Relaxed structures: amorphous SiO2/HfO2 with an oxide layer of 75% V and 25% Ga

Each slab has the added oxide between SiO2 below and HfO2 above. Learned potentials melted, quenched and relaxed it. DFT then relaxed only its middle, for up to 12 steps.

A slab (Ga2Hf24O114Si24V6), relaxed in r2SCAN:
170
Lattice="10.5 0 0 0 10.5 0 0 0 30" pbc="T T F"
O 8.393 4.509 5.28
O 8.244 7.063 5.27
O 7.973 9.884 5.355
O 0.347 5.81 5.491
O 7.394 2.097 5.622
O 5.726 4.216 5.755
O 3.001 4.612 5.784
Si 9.213 5.822 5.806
O 9.852 1.128 5.958
Si 8.248 0.815 6.131
Si 7.237 3.66 6.059
Si 8.273 8.459 6.112
O 0.649 3.451 6.202
Si 1.443 4.853 6.295
O 4.195 2.248 6.391
Si 4.308 3.884 6.479
O 9.821 8.393 6.548
Si 0.405 1.994 6.839
O 1.873 1.411 7.089
O 9.158 5.789 7.433
O 1.326 9.439 7.358
Si 3.43 1.327 7.479
O 7.431 8.527 7.527
O 3.8 10.243 7.583
O 7.784 0.582 7.685
O 7.485 3.846 7.672
O 1.698 5.361 7.825
Si 0.031 8.687 7.951
O 4.382 4.26 8.082
O 3.086 7.684 8.146
O 10.147 2.132 8.234
Si 2.68 9.255 8.206
Si 8.338 4.94 8.53
Si 7.905 9.722 8.566
Si 1.965 6.646 8.764
O 0.535 7.417 8.821
O 9.495 9.501 8.895
O 3.798 1.893 8.951
Si 4.332 3.343 9.441
O 9.386 4.185 9.516
Si 9.876 2.673 9.686
O 7.718 5.951 9.653
O 2.308 9.654 9.752
O 7.064 9.698 9.94
O 5.764 3.293 10.227
O 2.34 6.166 10.21
O 8.725 1.777 10.381
O 3.269 3.83 10.545
O 0.717 2.581 10.566
Si 7.898 6.133 11.283
Si 2.17 9.648 11.367
O 4.276 7.436 11.457
O 7.816 7.739 11.524
Si 7.334 9.279 11.5
Si 2.775 6.787 11.611
Si 6.138 3.616 11.794
O 1.208 0.332 11.89
O 6.762 5.12 11.891
O 1.806 8.107 11.881
Si 8.486 1.554 11.972
Si 0.887 1.927 12.039
O 3.624 9.965 12.006
Si 3.197 3.913 12.162
O 9.245 5.786 12.19
O 8.24 10.454 12.17
O 7.202 2.5 12.359
Si 4.537 8.712 12.445
O 6.025 9.255 12.439
O 4.735 3.588 12.649
O 2.799 5.463 12.572
O 9.886 1.99 12.721
O 2.099 2.814 12.705
O 3.978 8.119 13.858
V 9.56 5.625 13.964
O 0.518 4.868 14.367
O 8.3 4.656 14.578
O 5.898 6.292 14.734
O 9.567 6.955 15.01
V 4.552 7.166 15.209
O 3.423 6.138 15.848
O 5.013 3.84 15.888
Hf 6.832 4.831 15.976
O 10.279 2.894 16.195
Ga 0.792 4.361 16.153
O 4.822 8.56 16.288
O 6.968 10.393 16.6
O 2.47 3.861 16.726
O 9.417 9.209 16.696
O 7.724 6.396 16.885
V 3.991 4.495 17.106
Hf 9.493 7.218 17.13
O 2.297 9.578 17.096
O 7.535 3.299 17.286
O 0.503 5.856 17.303
O 5.508 5.705 17.357
Ga 9.306 2.636 17.627
V 3.854 9.097 17.641
V 8.152 9.998 17.57
O 4.276 0.069 18.369
O 8.845 0.956 18.421
O 1.125 1.304 18.539
O 4.655 3.445 18.475
O 3.354 5.568 18.639
Hf 6.474 6.591 18.814
O 2.655 8.073 18.828
O 5.078 8.093 18.796
O 7.811 8.729 18.783
O 0.127 7.991 18.874
O 10.072 3.659 19.01
Hf 1.302 9.771 18.968
Hf 6.554 2.813 19.052
O 8.576 6.407 19.139
Hf 1.476 6.286 19.238
O 6.474 0.829 19.6
V 1.29 2.628 19.636
O 6.917 4.716 19.61
O 1.811 4.355 19.965
O 2.962 2.311 20.179
Hf 4.424 0.751 20.338
Hf 3.882 4.33 20.286
O 8.106 2.664 20.421
Hf 8.861 4.629 20.391
Hf 9.047 7.933 20.427
O 10.215 9.983 20.433
Hf 3.963 8.012 20.519
O 2.612 9.977 20.457
Hf 8.259 0.642 20.6
O 5.162 6.259 20.629
O 10.403 6.041 20.743
O 5.299 2.72 20.785
O 0.508 2.14 20.983
O 2.334 6.789 21.069
O 5.175 9.603 21.124
O 7.998 9.398 21.521
O 7.81 6.79 21.786
O 10.03 8.008 22.211
O 9.423 3.995 22.277
O 4.254 4.39 22.402
O 6.885 1.009 22.511
O 9.592 1.113 22.54
O 6.782 4.456 22.521
O 4.321 7.86 22.526
Hf 0.179 9.92 22.476
O 4.271 1.011 22.562
O 1.5 4.483 22.745
Hf 0.83 6.479 22.727
Hf 5.761 2.737 22.898
Hf 5.867 6.27 22.928
Hf 0.429 2.681 23.005
O 1.572 0.824 23.069
Hf 5.668 9.95 23.24
O 1.593 8.428 23.275
Hf 8.443 7.692 23.599
O 6.467 8.219 23.729
Hf 8.354 4.384 23.923
O 9.746 6.116 23.935
Hf 3.047 4.486 24.047
O 9.182 9.591 24.038
Hf 8.222 1.07 24.076
Hf 3.147 1.206 24.208
Hf 3.288 7.833 24.184
O 4.394 2.807 24.438
O 7.115 2.823 24.406
O 4.473 6.098 24.447
O 7.316 6.058 24.425
O 2.018 6.242 24.489
O 9.59 2.74 24.557
O 1.917 2.816 24.61
O 3.849 9.788 24.633
O 6.605 0.127 24.815

A slab (Ga2Hf24O114Si24V6), relaxed in r2SCAN:
170
Lattice="10.5 0 0 0 10.5 0 0 0 30" pbc="T T F"
O 4.413 2.258 5.385
O 3.94 5.146 5.435
O 2.058 3.404 5.574
O 4.41 7.723 5.689
O 2.868 0.084 5.845
O 1.858 6.798 5.844
O 5.436 10.142 5.776
Si 3.628 3.621 5.919
O 9.622 7.086 5.893
Si 4.308 0.776 6.133
O 0.536 1.276 6.082
O 7.02 7.79 6.051
Si 3.434 6.524 6.171
Si 5.616 8.594 6.34
O 0.703 9.109 6.263
O 10.113 3.799 6.414
Si 0.883 2.815 6.503
O 7.891 5.193 6.523
Si 0.564 7.515 6.521
Si 8.194 6.815 6.644
Si 1.424 10.497 6.582
O 8.135 2.381 7.235
Si 8.693 3.921 7.188
O 3.928 3.719 7.508
O 4.317 1.161 7.725
O 3.536 6.479 7.781
O 1.507 2.741 8.019
O 5.439 8.671 7.957
O 0.491 7.145 8.117
O 1.609 0.13 8.204
O 8.406 7.182 8.225
O 6.822 0.281 8.253
Si 7.302 1.797 8.519
Si 4.563 2.6 8.462
O 6.127 2.892 8.56
O 8.848 4.271 8.748
Si 1.221 1.483 9.006
Si 6.03 9.64 9.107
O 10.135 1.538 9.205
Si 9.74 7.282 9.163
Si 3.441 6.436 9.401
O 9.849 8.736 9.877
O 4.098 2.729 9.96
O 2.47 5.263 10.047
O 4.963 6.225 10.024
O 2.776 7.818 9.997
O 7.801 1.677 10.066
O 7.089 8.936 10.094
O 4.836 10.185 10.073
Si 8.821 4.688 10.297
O 9.681 6.096 10.298
O 1.892 1.607 10.479
Si 9.324 1.783 10.577
O 7.299 5.031 10.769
O 9.422 3.351 11.063
Si 3.201 2.282 11.193
Si 6.032 5.935 11.22
Si 9.981 9.365 11.377
O 9.823 0.51 11.485
Si 2.401 8.072 11.576
Si 2.178 5.077 11.659
Si 7.12 8.759 11.708
Si 4.604 10.2 11.69
O 0.939 8.781 11.863
O 2.915 3.635 12.028
O 6.57 7.268 11.965
O 3.992 1.165 12.077
O 8.659 8.864 12.212
O 3.532 9.077 12.156
O 0.733 4.799 12.311
O 2.572 6.58 12.26
O 6.065 9.844 12.347
O 5.229 5.204 12.447
O 9.234 3.862 13.95
V 0.242 4.343 13.992
V 4.939 5.384 14.169
O 3.492 4.66 14.537
O 1.224 3.024 14.722
O 6.107 4.245 14.891
O 0.364 5.806 14.899
O 4.76 6.901 14.86
O 4.405 2.133 15.441
Ga 2.856 3.151 15.419
V 5.933 2.818 15.914
O 7.337 1.842 16.027
O 8.714 7.054 16.557
O 2.393 6.508 16.678
O 6.015 6.092 16.83
Hf 0.323 6.264 16.841
Hf 4.164 7.154 16.967
O 6.158 8.563 17.143
O 9.362 10.08 17.091
O 2.69 3.723 17.24
O 2.806 9.052 17.237
Ga 8.495 1.138 17.305
O 9.886 4.631 17.306
O 5.64 3.396 17.437
V 7.254 7.139 17.352
O 0.243 7.698 18.396
O 9.689 1.887 18.585
O 7.287 0.658 18.702
O 4.142 5.663 18.687
V 2.646 4.278 18.799
O 1.211 5.445 18.816
O 7.385 6.03 18.849
O 4.394 8.194 18.829
Hf 9.784 9.39 18.848
V 2.803 9.507 18.803
O 4.2 0.179 18.878
O 7.912 8.464 18.897
O 1.206 10.316 18.972
Hf 6.089 9.465 19.107
O 7.887 3.546 19.178
Hf 9.895 3.978 19.16
Hf 6.034 4.306 19.259
O 1.395 3.11 19.506
O 3.923 3.326 19.613
O 2.421 8.207 20.151
Hf 7.94 1.796 20.345
Hf 0.822 6.856 20.331
Hf 0.667 1.411 20.376
Hf 4.252 6.877 20.421
Hf 4.416 1.519 20.466
Hf 7.943 7.085 20.484
O 6.09 2.745 20.586
O 9.597 5.518 20.648
O 6.096 8.062 20.619
O 9.497 0.177 20.672
O 9.7 8.07 20.689
O 5.995 0.22 20.852
O 2.57 0.697 20.916
O 9.669 2.753 20.922
O 5.869 5.518 20.881
O 2.59 5.66 20.901
O 0.798 1.442 22.511
O 4.3 1.439 22.509
O 7.8 1.439 22.509
O 0.799 6.692 22.518
O 4.298 6.69 22.513
O 7.804 6.689 22.516
O 0.801 4.166 22.711
O 4.3 4.165 22.709
O 7.803 4.164 22.709
O 0.801 9.415 22.708
O 4.302 9.414 22.706
O 7.805 9.413 22.708
Hf 2.552 0.029 22.994
Hf 6.054 0.027 22.993
Hf 9.553 0.029 22.995
Hf 2.551 5.28 23.001
Hf 6.052 5.278 23
Hf 9.552 5.28 23.003
Hf 0.8 2.692 24.097
Hf 4.301 2.69 24.095
Hf 7.801 2.69 24.095
Hf 0.801 7.945 24.101
Hf 4.302 7.943 24.097
Hf 7.803 7.942 24.099
O 2.553 1.398 24.464
O 6.051 1.398 24.462
O 9.549 1.397 24.468
O 2.55 3.838 24.524
O 6.051 3.838 24.522
O 9.551 3.837 24.525
O 2.557 6.649 24.473
O 6.049 6.65 24.468
O 9.549 6.647 24.477
O 2.551 9.091 24.521
O 6.053 9.091 24.52
O 9.554 9.089 24.524

A slab (Ga2Hf24O114Si24V6), relaxed in r2SCAN:
170
Lattice="10.5 0 0 0 10.5 0 0 0 30" pbc="T T F"
O 0.461 9.756 5.274
O 0.655 1.933 5.379
O 9.621 7.134 5.469
O 3.019 0.403 5.706
O 9.746 4.379 5.773
Si 1.363 0.512 5.883
Si 9.87 8.713 5.967
O 8.379 9.39 5.957
Si 10.28 2.947 6.364
Si 9.252 5.818 6.417
O 5.738 10.232 6.386
O 7.651 5.815 6.822
O 3.642 8.702 6.824
Si 4.124 10.233 6.764
O 8.962 2.128 6.902
O 4.944 6.432 6.9
Si 7.14 9.61 7.014
O 2.16 6.698 7.363
O 0.056 8.493 7.42
O 1.25 0.537 7.499
Si 3.674 7.267 7.535
Si 6.43 6.566 7.614
O 0.745 3.134 7.679
O 6.796 8.162 7.678
O 10.139 5.967 7.773
Si 0.728 7.141 8.015
O 7.773 0.113 8.127
O 4.055 0.388 8.257
Si 8.644 1.46 8.354
Si 0.999 1.764 8.536
O 6.143 5.999 9.136
O 3.961 7.389 9.13
O 10.081 1.293 9.153
O 3.826 4.077 9.314
O 2.263 1.892 9.527
O 0.738 7.411 9.598
Si 3.345 0.674 9.672
O 7.884 2.174 9.651
Si 5.09 6.738 10.118
O 2.378 10 10.264
O 1.409 4.58 10.554
O 4.555 0.883 10.723
V 3.221 4.494 10.71
O 9.169 4.016 10.916
O 9.003 8.37 10.895
O 6.19 7.526 10.991
Si 0.003 7.633 11.018
O 4.03 6.01 11.1
Si 8.366 2.602 11.165
O 6.718 9.884 11.283
Si 0.069 4.672 11.471
Si 7.459 8.444 11.474
O 10.209 6.223 11.73
Si 2.422 9.415 11.777
Si 5.215 10.338 11.786
O 1.196 8.354 11.881
O 4.003 3.618 11.989
O 4.052 9.165 11.979
O 9.449 1.817 12.164
O 7.064 2.548 12.167
O 0.461 3.867 12.821
O 5.666 5.429 12.982
O 7.554 7.949 13.016
O 2.048 10.436 12.982
O 5.526 0.577 13.177
Si 10.135 2.628 13.418
Si 6.359 1.921 13.518
Si 4.515 4.313 13.498
V 6.325 6.884 13.751
O 3.006 4.7 14.023
O 5.298 2.991 14.082
O 0.548 1.619 14.283
O 5.138 7.78 14.272
Si 1.655 0.472 14.426
O 9.1 3.301 14.48
O 7.342 1.548 14.799
O 10.431 6.085 14.83
O 3.034 1.117 15.062
O 7.291 6.316 15.167
O 4.954 5.084 15.31
O 1.09 9.907 15.532
Si 8.225 2.626 15.664
Ga 2.668 4.688 15.775
O 0.874 3.987 16.038
V 6.359 5.247 16.156
O 7.173 3.692 16.312
V 0.165 5.772 16.345
V 3.462 1.675 16.643
O 3.642 3.319 16.629
O 0.028 7.711 16.774
O 9.208 2.129 16.899
V 0.302 9.298 17.017
O 2.02 5.917 17.056
O 4.88 0.87 17.175
O 9.209 5.463 17.243
Ga 0.408 2.757 17.346
O 1.864 1.409 17.411
O 5.783 6.092 17.488
O 9.34 10.018 17.523
O 1.211 9.353 18.521
O 0.591 4.004 18.763
O 7.228 1.967 19.006
Hf 5.464 0.869 19.146
O 3.889 4.619 19.105
Hf 8.786 0.645 19.177
O 3.667 1.964 19.176
O 7.194 4.637 19.189
Hf 2.123 5.691 19.174
Hf 8.928 5.751 19.245
O 3.704 7.089 19.177
O 7.435 7.14 19.195
O 0.192 1.473 19.262
O 0.294 6.735 19.252
Hf 2.142 0.55 19.491
Hf 5.516 5.876 19.453
O 4.039 9.977 19.61
O 6.911 10 19.586
O 9.282 9.535 20.356
Hf 0.298 3.092 20.614
Hf 7.272 3.246 20.645
Hf 0.353 8.253 20.602
Hf 3.776 3.328 20.681
O 9.157 4.319 20.698
Hf 3.621 8.351 20.68
Hf 7.497 8.411 20.657
O 1.98 4.356 20.813
O 1.894 9.581 20.912
O 5.527 1.84 21.035
O 5.52 4.444 21.017
O 5.553 7.414 21.034
O 2.019 1.807 21.123
O 8.914 1.796 21.059
O 2.045 7.028 21.104
O 9.078 7.09 21.144
O 0.281 2.991 22.775
O 3.778 2.992 22.772
O 7.28 2.993 22.773
O 0.283 8.243 22.768
O 3.781 8.242 22.77
O 7.284 8.244 22.769
O 0.28 0.464 22.968
O 3.78 0.465 22.965
O 7.282 0.467 22.967
O 0.278 5.715 22.969
O 3.781 5.715 22.968
O 7.279 5.715 22.967
Hf 2.03 1.579 23.256
Hf 5.531 1.58 23.254
Hf 9.032 1.58 23.258
Hf 2.03 6.829 23.253
Hf 5.53 6.831 23.254
Hf 9.028 6.829 23.255
Hf 0.279 4.243 24.359
Hf 3.78 4.243 24.357
Hf 7.278 4.243 24.357
Hf 0.28 9.491 24.356
Hf 3.78 9.493 24.355
Hf 7.281 9.494 24.355
O 2.03 2.947 24.729
O 5.529 2.947 24.727
O 9.031 2.948 24.73
O 2.03 8.197 24.724
O 5.532 8.199 24.725
O 9.03 8.198 24.726
O 2.031 0.138 24.782
O 5.53 0.139 24.779
O 9.03 0.14 24.784
O 2.03 5.389 24.78
O 5.53 5.389 24.781
O 9.026 5.389 24.783

A slab (Ga2Hf24O114Si24V6), relaxed in r2SCAN:
170
Lattice="10.5 0 0 0 10.5 0 0 0 30" pbc="T T F"
O 3.448 8.718 5.349
O 0.634 7.739 5.504
O 6.03 9.548 5.479
O 8.596 8.468 5.838
O 4.009 0.845 5.946
O 7.993 0.663 6.111
Si 2.166 7.961 6.075
Si 4.506 9.771 6.06
O 9.42 3.087 6.229
O 9.349 5.873 6.321
O 2.666 6.396 6.301
Si 7.485 9.611 6.252
O 3.148 3.468 6.413
Si 9.773 7.464 6.393
O 10.472 0.589 6.495
Si 9.185 1.55 6.789
Si 3.411 1.947 7.008
Si 9.834 4.478 7.034
Si 2.521 4.906 7.009
O 0.948 4.583 7.183
O 1.863 9.152 7.189
Si 1.078 0.036 7.551
O 2.069 1.305 7.666
O 4.611 9.432 7.658
O 7.209 9.273 7.815
O 10.144 7.732 7.97
O 4.399 2.02 8.306
O 8.902 1.745 8.389
O 3.348 5.159 8.367
O 9.188 4.302 8.523
Si 5.838 8.989 8.613
O 0.243 10.16 8.891
O 5.655 7.423 9.001
Si 0.116 8.615 9.3
Si 9.113 2.953 9.42
Si 3.78 1.808 9.836
O 2.646 0.628 9.935
Si 3.054 4.825 9.937
O 6.095 9.883 9.905
O 1.601 8.498 10.046
O 0.006 2.91 10.262
O 3.223 3.249 10.275
O 7.879 3.134 10.447
O 1.522 5.137 10.44
Si 5.606 6.535 10.428
O 9.459 8.603 10.419
O 6.924 5.583 10.555
O 4.237 5.685 10.608
Si 2.391 9.753 10.787
O 4.861 1.346 10.979
O 3.91 9.314 11.148
Si 0.389 4.205 11.204
Si 5.223 10.28 11.184
Si 7.856 4.504 11.343
O 9.44 4.971 11.452
O 5.561 7.415 11.791
Si 9.31 8.725 12.017
O 1.728 10.164 12.194
O 7.952 7.971 12.391
O 6.081 9.903 12.497
O 1.03 3.713 12.58
O 10.496 7.83 12.639
O 9.188 10.213 12.697
O 7.222 4.142 12.798
Si 6.435 8.326 12.769
O 8.508 2.156 13.857
Si 9.25 0.723 13.987
Ga 1.268 2.666 13.959
O 0.376 1.031 14.137
Hf 2.183 10.295 14.105
Si 0.318 7.589 14.195
O 2.896 1.867 14.348
V 7.225 3.398 14.44
O 0.734 6.014 14.423
O 6.343 8.067 14.36
O 4.197 10.011 14.54
O 1.573 8.495 14.574
O 5.735 2.62 14.655
O 9.516 7.872 15.1
O 7.213 4.932 15.214
O 8.644 10.495 15.326
Ga 4.135 2.398 15.607
O 1.005 3.523 15.564
Hf 7.727 8.468 15.668
V 0.808 5.143 15.908
V 4.806 9.901 16.106
O 1.934 10.446 16.187
O 7.863 2.917 16.324
O 6.514 10.082 16.357
O 3.999 3.853 16.628
O 9.881 5.311 16.751
O 2.16 5.726 16.829
O 4.339 8.43 16.809
O 4.307 0.903 16.894
O 7.418 7.063 16.972
O 10.157 1.181 17.054
Hf 8.088 1.152 17.187
Hf 7.904 5.081 17.152
V 1 0.323 17.497
Si 3.079 4.62 17.693
O 0.51 9.404 18.435
O 8.415 9.831 18.523
O 1.98 1.204 18.621
O 6.58 1.417 18.558
O 2.034 3.794 18.553
O 3.985 5.672 18.633
O 9.046 2.683 18.704
O 6.777 4.573 18.705
Hf 4.341 7.973 18.813
O 8.848 6.211 19.013
O 3.076 9.442 19.087
O 5.592 9.494 19.122
Hf 4.301 0.72 19.171
Hf 9.438 8.115 19.206
O 4.343 2.687 19.46
Hf 6.339 2.836 20.078
O 5.544 7.042 20.203
Hf 7.216 10.121 20.193
Hf 2.075 2.695 20.269
V 9.303 2.774 20.342
Hf 7.287 5.951 20.302
Hf 1.509 9.949 20.319
O 3.103 7.246 20.424
V 3.929 5.767 20.498
O 7.924 8.152 20.48
O 0.236 3.771 20.638
O 0.345 1.1 20.716
O 8.182 1.368 20.688
O 0.231 8.282 20.707
O 2.987 0.867 20.792
O 5.637 0.913 20.817
O 8.124 4.038 20.759
O 2.904 4.54 20.884
O 5.517 4.63 20.866
O 1.55 2.688 22.428
O 6.8 2.678 22.429
O 1.552 6.176 22.423
O 6.801 6.18 22.426
O 1.552 9.679 22.427
O 6.802 9.674 22.428
O 4.274 2.677 22.622
O 9.522 2.682 22.619
O 4.276 6.177 22.619
O 9.525 6.18 22.616
O 4.276 9.676 22.619
O 9.527 9.682 22.622
Hf 0.14 0.933 22.912
Hf 5.391 0.927 22.913
Hf 0.143 4.431 22.909
Hf 5.391 4.429 22.912
Hf 0.143 7.928 22.907
Hf 5.394 7.927 22.912
Hf 2.806 2.679 24.01
Hf 8.056 2.679 24.012
Hf 2.807 6.176 24.008
Hf 8.059 6.178 24.009
Hf 2.807 9.676 24.01
Hf 8.057 9.677 24.011
O 1.513 0.934 24.381
O 3.953 0.925 24.435
O 6.763 0.928 24.382
O 9.204 0.93 24.437
O 1.515 4.434 24.385
O 3.956 4.427 24.436
O 6.766 4.431 24.382
O 9.207 4.429 24.435
O 1.516 7.928 24.379
O 3.956 7.926 24.436
O 6.766 7.929 24.386
O 9.207 7.928 24.432

A slab (Ga2Hf24O114Si24V6), relaxed in r2SCAN:
170
Lattice="10.5 0 0 0 10.5 0 0 0 30" pbc="T T F"
O 6.463 9.793 5.498
O 0.962 0.732 5.552
O 8.982 10.395 5.559
O 8.366 7.775 5.736
O 3.79 0.089 5.78
O 9.45 2.54 5.8
O 7.145 3.904 5.879
O 9.337 5.275 6.109
Si 7.912 9.303 6.077
Si 9.97 1.032 6.159
O 4.889 5.607 6.182
O 4.597 8.189 6.226
Si 5.062 9.721 6.336
Si 2.286 0.317 6.416
O 4.737 3.018 6.422
Si 8.681 3.822 6.447
Si 5.747 4.28 6.614
Si 9.066 6.73 6.791
Si 4.341 6.861 7.087
O 0.046 7.358 7.121
O 1.889 9.407 7.127
O 2.49 1.681 7.289
O 2.732 6.909 7.433
Si 3.699 2.698 7.612
Si 1.471 7.931 7.685
O 7.829 9.237 7.711
O 9.979 0.842 7.775
O 5.452 10.163 7.875
O 8.748 3.639 8.067
O 8.011 6.479 8.051
O 3.157 4.156 8.152
O 6.177 4.528 8.165
O 5.326 6.929 8.397
O 4.516 2.015 8.831
O 0.675 4.201 8.791
Si 6.609 5.971 8.771
Si 6.807 9.943 8.765
O 7.679 0.746 9.23
Si 9.326 0.799 9.254
O 1.024 8.065 9.263
Si 9.716 3.655 9.367
Si 2.176 4.097 9.456
O 9.802 2.163 9.966
O 6.648 8.966 10.044
O 9.991 10.08 10.045
O 2.383 2.616 10.159
Si 3.946 2.108 10.328
O 6.88 6.275 10.305
Si 10.427 8.564 10.368
O 9.123 4.486 10.648
O 2.785 5.128 10.588
O 9.002 7.772 10.577
Si 7.399 7.751 10.819
O 4.154 0.629 10.936
O 4.665 3.325 11.166
Si 3.869 4.644 11.748
O 0.684 8.43 11.759
Si 8.711 4.355 12.217
O 4.888 5.785 12.268
O 6.809 7.717 12.345
Si 3.885 0.146 12.464
O 3.005 9.318 12.574
O 7.449 5.234 12.676
O 8.402 2.884 12.819
O 8.11 10.154 12.865
O 3.037 4.125 13.036
Si 6.274 6.298 12.995
Si 1.628 8.574 13.034
O 3.097 1.408 13.066
O 9.997 4.925 13.112
O 5.327 10.427 13.186
O 1.869 7.176 13.753
Si 2.757 2.756 13.855
V 6.928 10.299 13.9
O 1.102 2.728 13.97
O 0.79 9.539 14.075
Ga 7.823 2.868 14.535
V 0.14 4.065 14.488
O 6.109 6.517 14.586
O 7.226 1.195 14.987
O 3.502 2.778 15.238
O 6.549 3.943 15.246
O 1.111 5.029 15.341
O 6.94 9.227 15.312
O 3.917 8.073 15.396
O 9.346 3.43 15.538
Hf 2.676 6.615 15.494
V 0.785 10.288 15.639
O 10.089 0.925 15.786
O 4.129 5.225 15.935
Ga 5.633 7.986 15.856
O 2.299 0.381 15.967
V 5.773 5.08 16.253
Hf 6.809 0.291 16.994
Hf 3.144 2.005 17.028
O 0.43 9.2 16.99
O 5.375 1.642 17.061
O 6.167 6.67 17.074
O 1.895 6.991 17.214
O 1.313 2.616 17.276
Hf 9.905 2.425 17.432
O 5.464 9.288 17.415
O 8.075 1.541 17.872
O 5.856 4.404 17.881
O 8.449 9.414 17.95
O 9.381 4.002 18.412
O 3.677 3.407 18.471
V 10.048 9.437 18.485
O 3.603 0.73 18.622
O 10.157 0.675 18.826
O 4.039 7.692 18.921
O 10.195 7.664 19.026
Hf 5.363 2.262 19.057
Hf 5.503 6.135 19.088
Hf 1.858 7.398 19.092
O 6.321 0.282 19.249
V 5.176 9.133 19.211
O 6.45 8.097 19.711
O 1.509 9.391 19.668
O 7.322 5.795 19.773
O 1.812 5.629 19.865
Hf 8.309 0.868 20.031
O 7.037 2.706 20.041
Hf 2.771 3.941 20.231
Hf 8.535 4.122 20.159
Hf 8.532 7.425 20.219
Hf 2.533 0.554 20.278
O 1.654 2.3 20.279
O 4.477 5.362 20.532
O 9.08 9.446 20.523
O 4.298 9.637 20.611
O 4.252 2.268 20.727
O 9.447 2.34 20.715
O 9.579 5.822 20.762
O 3.051 0.57 22.328
O 8.305 0.576 22.313
O 3.052 4.06 22.334
O 8.305 4.072 22.314
O 3.054 7.558 22.327
O 8.307 7.57 22.311
O 0.329 0.572 22.523
O 5.575 0.572 22.511
O 0.33 4.07 22.526
O 5.577 4.07 22.517
O 0.333 7.572 22.518
O 5.578 7.568 22.507
Hf 4.457 2.32 22.813
Hf 9.714 2.322 22.805
Hf 4.46 5.818 22.812
Hf 9.715 5.822 22.801
Hf 4.462 9.318 22.805
Hf 9.717 9.322 22.802
Hf 1.797 0.568 23.914
Hf 7.045 0.573 23.896
Hf 1.795 4.067 23.918
Hf 7.049 4.072 23.898
Hf 1.797 7.567 23.912
Hf 7.048 7.571 23.893
O 0.645 2.319 24.342
O 3.088 2.312 24.291
O 5.897 2.322 24.333
O 8.336 2.326 24.27
O 0.644 5.822 24.338
O 3.087 5.816 24.287
O 5.897 5.825 24.333
O 8.337 5.826 24.265
O 0.646 9.32 24.34
O 3.089 9.313 24.275
O 5.897 9.322 24.326
O 8.336 9.322 24.263
